Relaxed crystal structures

CrTi7F24 (P-1), relaxed in r2SCAN+U:
{"group": "P-1", "cell": {"a": 7.548, "b": 7.578, "c": 8.996, "alpha": 65.65, "beta": 66.97, "gamma": 85.95}, "sites": [["Cr", "1a", 0, 0, 0], ["Ti", "1c", 0, 0.5, 0], ["Ti", "1d", 0.5, 0, 0], ["Ti", "1e", 0.5, 0.5, 0], ["Ti", "2i", 0.2458, 0.2473, 0.5067], ["Ti", "2i", 0.2502, 0.7498, 0.5004], ["F", "2i", 0.0181, 0.2168, 0.0552], ["F", "2i", 0.0308, 0.2175, 0.4464], ["F", "2i", 0.0597, 0.1781, 0.757], ["F", "2i", 0.1809, 0.5705, 0.7462], ["F", "2i", 0.2187, 0.524, 0.0531], ["F", "2i", 0.2209, 0.5254, 0.4482], ["F", "2i", 0.272, 0.98, 0.9437], ["F", "2i", 0.2779, 0.973, 0.5552], ["F", "2i", 0.3228, 0.9294, 0.2548], ["F", "2i", 0.4287, 0.3265, 0.2457], ["F", "2i", 0.4682, 0.2825, 0.5543], ["F", "2i", 0.4785, 0.272, 0.9456]]}

FeTi7F24 (P-1), relaxed in r2SCAN+U:
{"group": "P-1", "cell": {"a": 7.644, "b": 7.668, "c": 9.173, "alpha": 66.9, "beta": 66.47, "gamma": 88.41}, "sites": [["Fe", "1a", 0, 0, 0], ["Ti", "1c", 0, 0.5, 0], ["Ti", "1d", 0.5, 0, 0], ["Ti", "1e", 0.5, 0.5, 0], ["Ti", "2i", 0.2474, 0.2489, 0.5033], ["Ti", "2i", 0.2488, 0.7505, 0.5008], ["F", "2i", 0.0243, 0.2257, 0.4471], ["F", "2i", 0.0256, 0.2452, 0.0431], ["F", "2i", 0.0799, 0.1757, 0.7388], ["F", "2i", 0.1622, 0.5766, 0.7568], ["F", "2i", 0.2237, 0.5275, 0.0408], ["F", "2i", 0.2261, 0.5281, 0.457], ["F", "2i", 0.2737, 0.9716, 0.5462], ["F", "2i", 0.2787, 0.9798, 0.9565], ["F", "2i", 0.3282, 0.9195, 0.2528], ["F", "2i", 0.4169, 0.3326, 0.2549], ["F", "2i", 0.4767, 0.2782, 0.9589], ["F", "2i", 0.48, 0.2775, 0.5443]]}

Ti7VF24 (P-1), relaxed in r2SCAN+U:
{"group": "P-1", "cell": {"a": 7.618, "b": 7.645, "c": 9.144, "alpha": 65.49, "beta": 66.96, "gamma": 86.79}, "sites": [["Ti", "1a", 0, 0, 0], ["Ti", "1c", 0, 0.5, 0], ["Ti", "1d", 0.5, 0, 0], ["Ti", "2i", 0.2495, 0.7498, 0.4999], ["Ti", "2i", 0.2513, 0.2506, 0.4983], ["V", "1e", 0.5, 0.5, 0], ["F", "2i", 0.0181, 0.729, 0.049], ["F", "2i", 0.0272, 0.7188, 0.4547], ["F", "2i", 0.0732, 0.6691, 0.7558], ["F", "2i", 0.1738, 0.078, 0.7448], ["F", "2i", 0.2236, 0.0233, 0.4521], ["F", "2i", 0.224, 0.0254, 0.0503], ["F", "2i", 0.2754, 0.4757, 0.5491], ["F", "2i", 0.2775, 0.4832, 0.9536], ["F", "2i", 0.3298, 0.4212, 0.2542], ["F", "2i", 0.4254, 0.8301, 0.2454], ["F", "2i", 0.4709, 0.7809, 0.5463], ["F", "2i", 0.4778, 0.768, 0.9561]]}

AlTi7F24 (P-1), relaxed in r2SCAN+U:
{"group": "P-1", "cell": {"a": 7.536, "b": 7.543, "c": 8.903, "alpha": 67.32, "beta": 67.09, "gamma": 87.83}, "sites": [["Al", "1a", 0, 0, 0], ["Ti", "1c", 0, 0.5, 0], ["Ti", "1d", 0.5, 0, 0], ["Ti", "1e", 0.5, 0.5, 0], ["Ti", "2i", 0.2429, 0.2463, 0.5074], ["Ti", "2i", 0.2542, 0.7474, 0.4992], ["F", "2i", 0.0158, 0.7446, 0.0379], ["F", "2i", 0.0354, 0.7174, 0.4467], ["F", "2i", 0.0649, 0.6669, 0.7541], ["F", "2i", 0.156, 0.0693, 0.7658], ["F", "2i", 0.2139, 0.0089, 0.0461], ["F", "2i", 0.2157, 0.0258, 0.4558], ["F", "2i", 0.2808, 0.466, 0.5563], ["F", "2i", 0.2835, 0.4851, 0.9411], ["F", "2i", 0.3197, 0.4288, 0.2547], ["F", "2i", 0.4352, 0.816, 0.2507], ["F", "2i", 0.4734, 0.7836, 0.549], ["F", "2i", 0.4904, 0.7842, 0.9381]]}

MnTi7F24 (P-1), relaxed in r2SCAN+U:
{"group": "P-1", "cell": {"a": 7.665, "b": 7.682, "c": 9.226, "alpha": 66, "beta": 66.38, "gamma": 87.31}, "sites": [["Mn", "1a", 0, 0, 0], ["Ti", "1c", 0, 0.5, 0], ["Ti", "1d", 0.5, 0, 0], ["Ti", "1e", 0.5, 0.5, 0], ["Ti", "2i", 0.2499, 0.2481, 0.5017], ["Ti", "2i", 0.2512, 0.7495, 0.5001], ["F", "2i", 0.0226, 0.7079, 0.0487], ["F", "2i", 0.0245, 0.7238, 0.4566], ["F", "2i", 0.0825, 0.6674, 0.7573], ["F", "2i", 0.1815, 0.0833, 0.7375], ["F", "2i", 0.2273, 0.0151, 0.4566], ["F", "2i", 0.2377, 0.0236, 0.0501], ["F", "2i", 0.2646, 0.472, 0.9597], ["F", "2i", 0.2702, 0.4826, 0.5453], ["F", "2i", 0.3278, 0.4136, 0.2544], ["F", "2i", 0.4246, 0.8282, 0.2535], ["F", "2i", 0.4715, 0.7615, 0.9606], ["F", "2i", 0.4716, 0.7709, 0.5531]]}

GaTi7F24 (P-1), relaxed in r2SCAN+U:
{"group": "P-1", "cell": {"a": 7.559, "b": 7.577, "c": 8.904, "alpha": 67.45, "beta": 67.23, "gamma": 87.76}, "sites": [["Ga", "1a", 0, 0, 0], ["Ti", "1c", 0, 0.5, 0], ["Ti", "1d", 0.5, 0, 0], ["Ti", "1e", 0.5, 0.5, 0], ["Ti", "2i", 0.2461, 0.247, 0.5043], ["Ti", "2i", 0.2532, 0.7479, 0.4988], ["F", "2i", 0.0231, 0.7354, 0.0465], ["F", "2i", 0.0328, 0.7202, 0.4484], ["F", "2i", 0.0688, 0.6697, 0.755], ["F", "2i", 0.1694, 0.067, 0.7584], ["F", "2i", 0.2153, 0.0179, 0.0547], ["F", "2i", 0.2196, 0.026, 0.4535], ["F", "2i", 0.2785, 0.4678, 0.5536], ["F", "2i", 0.2819, 0.4785, 0.9449], ["F", "2i", 0.3196, 0.4276, 0.2538], ["F", "2i", 0.4339, 0.8173, 0.2501], ["F", "2i", 0.4711, 0.7795, 0.5514], ["F", "2i", 0.481, 0.7812, 0.9443]]}
